Relaxed structures: P63/mmc AlTi4N3(0001) on P4/nmm LaCuOSe(101)

10 cells of AlTi4N3(0001) on 2 of LaCuOSe(101), with [5-4-10] along [010]; the film is strained by +4.3% and −2.7% in the plane and −0.3% along its normal. The learned potential PET-MAD placed the film on the substrate, for up to three pairs of terminations. DFT then relaxed up to 6 Å on each side of the interface, with the rest of the substrate held and the rest of the film rigid, and the same atoms of each slab alone.

The interface (10 Al, 20 Cu, 20 La, 30 N, 20 O, 20 Se and 40 Ti atoms), relaxed in r2SCAN+rVV10:
160
Lattice="-8.0851 0 0 -4.0426 -9.6371 0 0 0 43.2" pbc="T T F"
Se -8.081 -6.336 7.309
Se -4.038 -6.336 7.309
O -8.086 -2.786 7.926
O -4.044 -2.786 7.926
Cu -10.103 -7.108 8.254
Cu -6.061 -7.108 8.254
La -6.072 -3.87 8.352
La -2.029 -3.87 8.352
La -8.087 -0.859 9.223
La -4.045 -0.859 9.223
O -6.065 -1.916 9.691
O -2.022 -1.916 9.691
Cu -8.08 -6.7 9.794
Cu -4.037 -6.7 9.794
Se -10.101 -8.165 10.417
Se -6.058 -8.165 10.417
Se -8.085 -4.543 10.951
Se -4.042 -4.543 10.951
Cu -10.108 -5.928 11.543
Cu -6.065 -5.928 11.543
O -8.085 -1.136 11.544
O -4.043 -1.136 11.544
La -6.065 -2.233 12.091
La -2.022 -2.233 12.091
La -8.085 -8.784 12.873
La -4.043 -8.784 12.873
Cu -8.085 -5.087 13.392
Cu -4.043 -5.087 13.392
O -6.064 -0.269 13.392
O -2.021 -0.269 13.392
Se -10.106 -6.422 14.008
Se -6.064 -6.422 14.008
Se -8.085 -2.905 14.61
Se -4.043 -2.905 14.61
O -8.085 -9.058 15.226
O -4.043 -9.058 15.226
Cu -6.064 -4.239 15.226
Cu -2.021 -4.239 15.226
La -6.064 -0.542 15.745
La -2.021 -0.542 15.745
La -8.085 -7.088 16.543
La -4.043 -7.088 16.543
O -10.106 -8.21 17.061
O -6.064 -8.21 17.061
Cu -8.085 -3.392 17.061
Cu -4.043 -3.392 17.061
Se -6.064 -4.726 17.678
Se -2.021 -4.726 17.678
Se -8.085 -1.209 18.279
Se -4.043 -1.209 18.279
O -8.085 -7.362 18.896
O -4.043 -7.362 18.896
Cu -6.064 -2.544 18.896
Cu -2.021 -2.544 18.896
La -10.106 -8.484 19.415
La -6.064 -8.484 19.415
La -4.029 -5.452 20.268
La -8.109 -5.445 20.264
Cu -8.054 -1.68 20.704
Cu -4.036 -1.663 20.718
O -10.098 -6.545 20.805
O -6.082 -6.531 20.802
Se -6.033 -3.111 21.273
Se -2.024 -3.098 21.275
Se -8.102 -9.104 21.95
Se -4.019 -9.123 21.953
Cu -2.01 -0.8 22.163
Cu -6.049 -0.844 22.267
O -4.04 -5.662 22.657
O -8.122 -5.544 22.722
La -6.077 -6.71 23.197
La -10.109 -6.849 23.301
La -8.076 -3.424 23.628
La -4.011 -3.596 23.739
Cu -7.763 -8.972 24.491
Cu -4.21 -8.878 24.48
Se -2.174 -1.273 24.541
Se -6.031 -1.544 24.643
O -5.795 -4.8 25.161
O -2.874 -5.511 25.278
Ti -5.931 -9.08 26.511
Ti -3.533 -7.178 26.534
Ti -6.432 -6.154 26.534
Ti -9.336 -5.268 26.548
Ti -4.29 -1.399 26.537
Ti -8.753 -8.115 26.64
Ti -3.963 -4.37 26.634
Ti -6.731 -3.365 26.564
Ti -1.491 -2.387 26.639
Ti -7.153 -0.423 26.62
N -4.225 -8.781 27.711
N -7.036 -7.815 27.68
N -9.914 -6.849 27.697
N -4.669 -5.932 27.684
N -7.474 -4.933 27.693
N -2.207 -3.971 27.718
N -5.015 -2.989 27.697
N -7.835 -2.033 27.69
N -2.58 -1.067 27.703
N -5.423 -0.112 27.675
Ti -7.74 -9.423 28.894
Ti -10.569 -8.441 28.905
Ti -5.341 -7.486 28.878
Ti -8.163 -6.52 28.896
Ti -2.892 -5.567 28.917
Ti -5.728 -4.601 28.905
Ti -8.527 -3.626 28.902
Ti -3.304 -2.67 28.902
Ti -6.111 -1.7 28.904
Ti -0.865 -0.741 28.897
N -5.986 -9.091 30.152
N -8.818 -8.127 30.159
N -3.57 -7.167 30.162
N -6.396 -6.199 30.153
N -9.231 -5.236 30.158
N -3.977 -4.272 30.164
N -6.796 -3.306 30.153
N -1.542 -2.345 30.158
N -4.373 -1.381 30.16
N -7.201 -0.419 30.157
Ti -4.243 -8.767 31.399
Ti -7.072 -7.803 31.399
Ti -9.902 -6.84 31.399
Ti -4.647 -5.876 31.399
Ti -7.477 -4.912 31.399
Ti -2.221 -3.949 31.399
Ti -5.051 -2.985 31.399
Ti -7.881 -2.021 31.399
Ti -2.626 -1.057 31.399
Ti -5.455 -0.094 31.399
N -7.755 -9.403 32.592
N -10.585 -8.439 32.592
N -5.33 -7.476 32.592
N -8.16 -6.512 32.592
N -2.904 -5.548 32.592
N -5.734 -4.584 32.592
N -8.564 -3.621 32.592
N -3.309 -2.657 32.592
N -6.138 -1.693 32.592
N -0.883 -0.73 32.592
Ti -6.017 -9.074 33.732
Ti -8.847 -8.111 33.732
Ti -3.591 -7.147 33.732
Ti -6.421 -6.183 33.732
Ti -9.251 -5.219 33.732
Ti -3.996 -4.256 33.732
Ti -6.825 -3.292 33.732
Ti -1.57 -2.328 33.732
Ti -4.4 -1.365 33.732
Ti -7.23 -0.401 33.732
Al -4.305 -8.735 35.947
Al -7.135 -7.771 35.947
Al -9.965 -6.807 35.947
Al -4.71 -5.844 35.947
Al -7.54 -4.88 35.947
Al -2.284 -3.916 35.947
Al -5.114 -2.953 35.947
Al -7.944 -1.989 35.947
Al -2.688 -1.025 35.947
Al -5.518 -0.061 35.947

The strained slab of P63/mmc AlTi4N3(0001) alone (10 Al, 30 N and 40 Ti atoms), relaxed in r2SCAN+rVV10:
80
Lattice="-8.0851 0 0 -4.0426 -9.6371 0 0 0 22.4" pbc="T T F"
Ti -5.996 -9.122 6.526
Ti -8.825 -8.158 6.526
Ti -3.57 -7.195 6.526
Ti -6.4 -6.231 6.526
Ti -9.23 -5.267 6.526
Ti -3.974 -4.303 6.526
Ti -6.804 -3.34 6.526
Ti -1.549 -2.376 6.526
Ti -4.379 -1.412 6.526
Ti -7.208 -0.449 6.526
N -4.251 -8.791 7.626
N -7.081 -7.827 7.626
N -9.911 -6.864 7.626
N -4.656 -5.9 7.626
N -7.485 -4.936 7.626
N -2.23 -3.973 7.626
N -5.06 -3.009 7.626
N -7.89 -2.045 7.626
N -2.634 -1.082 7.626
N -5.464 -0.118 7.626
Ti -7.766 -9.422 8.838
Ti -10.596 -8.459 8.838
Ti -5.341 -7.495 8.838
Ti -8.17 -6.531 8.838
Ti -2.915 -5.568 8.838
Ti -5.745 -4.604 8.838
Ti -8.575 -3.64 8.838
Ti -3.319 -2.676 8.838
Ti -6.149 -1.713 8.838
Ti -0.894 -0.749 8.838
N -6.017 -9.097 10.099
N -8.847 -8.133 10.099
N -3.592 -7.169 10.099
N -6.421 -6.205 10.099
N -9.251 -5.242 10.099
N -3.996 -4.278 10.099
N -6.826 -3.314 10.099
N -1.57 -2.351 10.099
N -4.4 -1.387 10.099
N -7.23 -0.423 10.099
Ti -4.266 -8.768 11.334
Ti -7.096 -7.805 11.334
Ti -9.926 -6.841 11.334
Ti -4.67 -5.877 11.334
Ti -7.5 -4.914 11.334
Ti -2.245 -3.95 11.334
Ti -5.074 -2.986 11.334
Ti -7.904 -2.022 11.334
Ti -2.649 -1.059 11.334
Ti -5.479 -0.095 11.334
N -7.779 -9.404 12.527
N -10.608 -8.441 12.527
N -5.353 -7.477 12.527
N -8.183 -6.513 12.527
N -2.928 -5.549 12.527
N -5.757 -4.586 12.527
N -8.587 -3.622 12.527
N -3.332 -2.658 12.527
N -6.162 -1.695 12.527
N -0.906 -0.731 12.527
Ti -6.04 -9.076 13.667
Ti -8.87 -8.112 13.667
Ti -3.615 -7.148 13.667
Ti -6.444 -6.184 13.667
Ti -9.274 -5.221 13.667
Ti -4.019 -4.257 13.667
Ti -6.849 -3.293 13.667
Ti -1.593 -2.33 13.667
Ti -4.423 -1.366 13.667
Ti -7.253 -0.402 13.667
Al -4.329 -8.736 15.882
Al -7.159 -7.772 15.882
Al -9.988 -6.809 15.882
Al -4.733 -5.845 15.882
Al -7.563 -4.881 15.882
Al -2.307 -3.918 15.882
Al -5.137 -2.954 15.882
Al -7.967 -1.99 15.882
Al -2.712 -1.026 15.882
Al -5.542 -0.063 15.882

The interface (10 Al, 20 Cu, 20 La, 30 N, 20 O, 20 Se and 40 Ti atoms), relaxed in r2SCAN+rVV10:
160
Lattice="-8.0851 0 0 -4.0426 -9.6371 0 0 0 43.2" pbc="T T F"
La -8.082 -0.748 6.964
La -4.039 -0.748 6.964
O -6.06 -1.72 7.217
O -2.018 -1.72 7.217
Se -10.1 -8.009 7.704
Se -6.058 -8.009 7.704
Cu -8.078 -6.769 7.896
Cu -4.036 -6.769 7.896
Se -8.082 -4.464 8.456
Se -4.04 -4.464 8.456
O -8.082 -1.09 9.136
O -4.039 -1.09 9.136
Cu -10.103 -5.733 9.199
Cu -6.06 -5.733 9.199
La -6.063 -2.275 9.594
La -2.021 -2.275 9.594
La -8.085 -8.767 10.496
La -4.043 -8.767 10.496
Cu -8.077 -5.051 10.879
Cu -4.034 -5.051 10.879
O -6.062 -0.27 10.949
O -2.02 -0.27 10.949
Se -10.101 -6.413 11.577
Se -6.058 -6.413 11.577
Se -8.085 -2.905 12.174
Se -4.043 -2.905 12.174
O -8.085 -9.058 12.79
O -4.043 -9.058 12.79
Cu -6.064 -4.239 12.79
Cu -2.021 -4.239 12.79
La -6.064 -0.542 13.309
La -2.021 -0.542 13.309
La -8.085 -7.088 14.107
La -4.043 -7.088 14.107
O -10.106 -8.21 14.625
O -6.064 -8.21 14.625
Cu -8.085 -3.392 14.625
Cu -4.043 -3.392 14.625
Se -6.064 -4.726 15.242
Se -2.021 -4.726 15.242
Se -8.085 -1.209 15.843
Se -4.043 -1.209 15.843
O -8.085 -7.362 16.46
O -4.043 -7.362 16.46
Cu -6.064 -2.544 16.46
Cu -2.021 -2.544 16.46
La -10.106 -8.484 16.978
La -6.064 -8.484 16.978
La -8.085 -5.393 17.777
La -4.043 -5.393 17.777
O -10.106 -6.514 18.295
O -6.064 -6.514 18.295
Cu -8.085 -1.696 18.295
Cu -4.043 -1.696 18.295
Se -6.064 -3.03 18.912
Se -2.021 -3.03 18.912
Se -8.095 -9.113 19.488
Se -4.067 -9.127 19.514
O -4.049 -5.717 20.103
O -8.062 -5.726 20.185
Cu -6.073 -0.889 20.152
Cu -2.059 -0.898 20.178
La -10.113 -6.819 20.588
La -6.048 -6.771 20.677
La -4.007 -3.663 21.336
La -8.084 -3.658 21.468
Cu -8.111 -0.489 21.731
Cu -4.054 -0.452 21.731
O -2.125 -4.895 21.891
O -5.876 -4.842 22.027
Se -6.07 -1.336 22.639
Se -2.054 -1.333 22.674
O -8.076 -4.152 23.564
La -9.847 -5.361 24.24
La -6.085 -4.677 24.446
Se -4.14 -7.133 24.824
Se -7.751 -7.614 24.87
Cu -3.122 -0.816 24.864
Cu -5.713 -0.473 24.909
O -2.73 -3.922 25.733
Ti -8.261 -9.338 26.89
Ti -11.106 -8.338 26.873
Ti -5.867 -7.371 26.867
Ti -9.111 -3.55 26.948
Ti -3.815 -2.628 26.857
Ti -1.387 -0.674 26.945
Ti -8.608 -6.417 27.014
Ti -3.459 -5.462 26.954
Ti -6.277 -4.479 27.039
Ti -6.653 -1.638 26.956
N -6.508 -9.001 28.018
N -9.372 -8.032 28.017
N -2.096 -2.247 28.039
N -4.921 -1.291 28.038
N -7.724 -0.311 28.023
N -4.099 -7.092 28.063
N -6.914 -6.12 28.101
N -9.767 -5.136 28.084
N -4.494 -4.168 28.095
N -7.348 -3.208 28.116
Ti -10.053 -9.606 29.235
Ti -4.793 -8.666 29.23
Ti -3.177 -0.949 29.235
Ti -7.614 -7.72 29.268
Ti -10.435 -6.748 29.272
Ti -5.197 -5.788 29.269
Ti -8.012 -4.801 29.291
Ti -2.763 -3.834 29.27
Ti -5.595 -2.87 29.27
Ti -8.426 -1.914 29.27
N -8.301 -9.307 30.51
N -11.128 -8.339 30.513
N -5.867 -7.384 30.515
N -8.697 -6.422 30.525
N -3.441 -5.452 30.518
N -6.263 -4.484 30.531
N -9.108 -3.517 30.527
N -3.845 -2.551 30.518
N -6.673 -1.586 30.519
N -1.424 -0.626 30.517
Ti -6.545 -8.979 31.761
Ti -9.374 -8.015 31.761
Ti -4.119 -7.051 31.761
Ti -6.949 -6.087 31.761
Ti -9.779 -5.124 31.761
Ti -4.523 -4.16 31.761
Ti -7.353 -3.196 31.761
Ti -2.098 -2.233 31.761
Ti -4.928 -1.269 31.761
Ti -7.757 -0.305 31.761
N -10.057 -9.614 32.954
N -4.802 -8.651 32.954
N -7.632 -7.687 32.954
N -10.462 -6.723 32.954
N -5.206 -5.76 32.954
N -8.036 -4.796 32.954
N -2.781 -3.832 32.954
N -5.611 -2.868 32.954
N -8.44 -1.905 32.954
N -3.185 -0.941 32.954
Ti -8.319 -9.286 34.094
Ti -11.149 -8.322 34.094
Ti -5.893 -7.358 34.094
Ti -8.723 -6.394 34.094
Ti -3.468 -5.431 34.094
Ti -6.298 -4.467 34.094
Ti -9.127 -3.503 34.094
Ti -3.872 -2.54 34.094
Ti -6.702 -1.576 34.094
Ti -1.446 -0.612 34.094
Al -6.607 -8.946 36.309
Al -9.437 -7.982 36.309
Al -4.182 -7.019 36.309
Al -7.012 -6.055 36.309
Al -9.841 -5.091 36.309
Al -4.586 -4.128 36.309
Al -7.416 -3.164 36.309
Al -2.16 -2.2 36.309
Al -4.99 -1.237 36.309
Al -7.82 -0.273 36.309
